Relaxed point defects in Hf4N3 (R3m)

Each is one defect in a periodic cell, named by the atoms that it adds and removes. Nearby atoms may have rearranged, and its site needn't be the most stable one. Unless it was free, the lattice is the bulk crystal's, which may come from another functional.

One interstitial N atom (Hf52N40, net moment 4.3 μB), relaxed in r2SCAN with the lattice free:
92
Lattice="11.1436 2.7573 0 -7.9597 8.272 0 25.4711 -7.3529 10.5639" pbc="T T T"
N 9.553 3.664 1.229
Hf 7.97 -0.924 2.597
Hf 3.175 1.83 2.597
Hf 6.363 1.824 2.616
Hf 12.742 1.822 2.616
Hf 15.921 1.826 2.596
Hf 9.554 1.859 2.589
Hf 1.593 4.577 2.598
Hf 4.783 4.586 2.598
Hf 7.99 4.566 2.589
Hf 11.116 4.567 2.589
Hf 3.18 7.344 2.598
Hf 6.372 7.33 2.597
Hf 9.554 7.347 2.616
N 9.554 -1.85 3.859
N 7.97 0.907 3.864
N 11.138 0.907 3.865
N 14.326 0.907 3.852
N 17.515 0.904 3.852
N 6.373 3.671 3.865
N 9.553 3.664 3.944
N 12.733 3.671 3.864
N 15.923 3.667 3.852
N 4.778 6.421 3.859
N 7.958 6.414 3.864
N 11.149 6.415 3.865
N 14.328 6.421 3.859
Hf 14.331 -2.774 5.219
Hf 9.556 -0.009 5.219
Hf 12.739 -0.014 5.219
Hf 15.922 -0.011 5.217
Hf 19.106 -0.01 5.219
Hf 22.289 -0.012 5.222
Hf 7.96 2.744 5.235
Hf 11.147 2.744 5.235
Hf 14.33 2.743 5.217
Hf 17.511 2.746 5.217
Hf 9.553 5.505 5.235
Hf 12.733 5.503 5.219
Hf 15.919 5.502 5.219
N 19.104 -1.851 6.641
N 22.288 -1.852 6.64
N 25.474 -1.851 6.641
N 15.92 -1.85 6.643
N 11.145 0.908 6.641
N 14.321 0.905 6.634
N 17.519 0.901 6.634
N 20.696 0.908 6.64
N 23.883 0.907 6.64
N 9.553 3.664 6.649
N 12.738 3.665 6.643
N 15.924 3.672 6.634
N 19.105 3.663 6.643
Hf 22.283 -3.678 7.932
Hf 25.476 -3.68 7.937
Hf 17.519 -0.938 7.937
Hf 20.698 -0.932 7.946
Hf 23.881 -0.93 7.946
Hf 12.728 1.824 7.937
Hf 15.921 1.826 7.895
Hf 19.117 1.826 7.932
Hf 22.288 1.825 7.946
Hf 25.467 1.816 7.932
Hf 19.104 -3.687 7.955
Hf 27.064 -0.933 7.955
Hf 20.699 4.584 7.955
N 22.305 -5.535 9.167
N 25.458 -5.537 9.167
N 20.702 -2.767 9.172
N 23.88 -2.775 9.174
N 27.06 -2.77 9.173
N 30.252 -2.773 9.173
N 19.101 -0.009 9.174
N 22.289 -0.012 9.178
N 25.468 -0.009 9.172
N 28.658 -0.008 9.173
N 20.697 2.739 9.172
N 23.886 2.747 9.174
N 27.063 2.763 9.167
Hf 23.881 -4.627 10.538
Hf 33.449 -4.598 10.538
Hf 17.496 0.917 10.538
Hf 27.091 -4.594 10.555
Hf 30.253 -4.605 10.56
Hf 22.294 -1.859 10.558
Hf 25.473 -1.856 10.56
Hf 28.657 -1.85 10.553
Hf 31.816 -1.834 10.555
Hf 20.687 0.907 10.558
Hf 23.886 0.915 10.558
Hf 27.063 0.877 10.555
Hf 30.244 0.909 10.56
